Relaxed crystal structures

V2O5 (C2/m), relaxed in r2SCAN+U:
{"group": "C2/m", "cell": {"a": 11.622, "b": 3.599, "c": 9.063, "beta": 91.15}, "sites": [["V", "4i", 0.432, 0, 0.3255], ["V", "4i", 0.7226, 0, 0.3222], ["O", "4i", 0.8928, 0, 0.3601], ["O", "4i", 0.2586, 0, 0.3682], ["O", "4i", 0.4427, 0, 0.1545], ["O", "4i", 0.7067, 0, 0.1514], ["O", "4i", 0.5787, 0, 0.3941]]}

Sr3Ta2V2O12 (P4/mmm), relaxed in r2SCAN+U:
{"group": "P4/mmm", "cell": {"a": 3.899, "c": 15.602}, "sites": [["Sr", "1b", 0, 0, 0.5], ["Sr", "2g", 0, 0, 0.2593], ["Ta", "2h", 0.5, 0.5, 0.1223], ["V", "2h", 0.5, 0.5, 0.3791], ["O", "1c", 0.5, 0.5, 0], ["O", "1d", 0.5, 0.5, 0.5], ["O", "2h", 0.5, 0.5, 0.2566], ["O", "4i", 0, 0.5, 0.1372], ["O", "4i", 0, 0.5, 0.379]]}

SrNb2O6 (Amm2), relaxed in r2SCAN+U:
{"group": "Amm2", "cell": {"a": 7.947, "b": 5.589, "c": 5.599}, "sites": [["Sr", "2b", 0.5, 0, 0], ["Nb", "4c", 0.2396, 0, 0.5071], ["O", "2a", 0, 0, 0.4799], ["O", "2b", 0.5, 0, 0.4797], ["O", "8f", 0.2669, 0.2497, 0.2329]]}

Ag2V4O11 (C2/m), relaxed in r2SCAN+U:
{"group": "C2/m", "cell": {"a": 15.638, "b": 3.53, "c": 9.514, "beta": 127.08}, "sites": [["Ag", "4i", 0.5736, 0, 0.3699], ["V", "4i", 0.1701, 0, 0.7826], ["V", "4i", 0.1407, 0, 0.1265], ["O", "2a", 0, 0, 0], ["O", "4i", 0.2785, 0, 0.1491], ["O", "4i", 0.3387, 0, 0.9013], ["O", "4i", 0.0703, 0, 0.7992], ["O", "4i", 0.1161, 0, 0.5727], ["O", "4i", 0.1749, 0, 0.3238]]}

Sr3V2Re2O12 (P4/mmm), relaxed in r2SCAN+U:
{"group": "P4/mmm", "cell": {"a": 3.829, "c": 15.643}, "sites": [["Sr", "1b", 0, 0, 0.5], ["Sr", "2g", 0, 0, 0.254], ["Re", "2h", 0.5, 0.5, 0.1182], ["V", "2h", 0.5, 0.5, 0.3759], ["O", "1c", 0.5, 0.5, 0], ["O", "1d", 0.5, 0.5, 0.5], ["O", "2h", 0.5, 0.5, 0.2441], ["O", "4i", 0, 0.5, 0.1233], ["O", "4i", 0, 0.5, 0.3726]]}

Sr3V2Re2O12 (P4mm), relaxed in r2SCAN+U:
{"group": "P4mm", "cell": {"a": 3.848, "c": 15.691}, "sites": [["Sr", "1a", 0, 0, 0.254], ["Sr", "1a", 0, 0, 0.4927], ["Sr", "1a", 0, 0, 0.7765], ["Re", "1b", 0.5, 0.5, 0.1207], ["V", "1b", 0.5, 0.5, 0.3761], ["Re", "1b", 0.5, 0.5, 0.6298], ["V", "1b", 0.5, 0.5, 0.892], ["O", "1b", 0.5, 0.5, 0.0051], ["O", "1b", 0.5, 0.5, 0.2478], ["O", "1b", 0.5, 0.5, 0.5046], ["O", "1b", 0.5, 0.5, 0.7509], ["O", "2c", 0.5, 0, 0.1278], ["O", "2c", 0.5, 0, 0.3767], ["O", "2c", 0.5, 0, 0.6277], ["O", "2c", 0.5, 0, 0.8774]]}
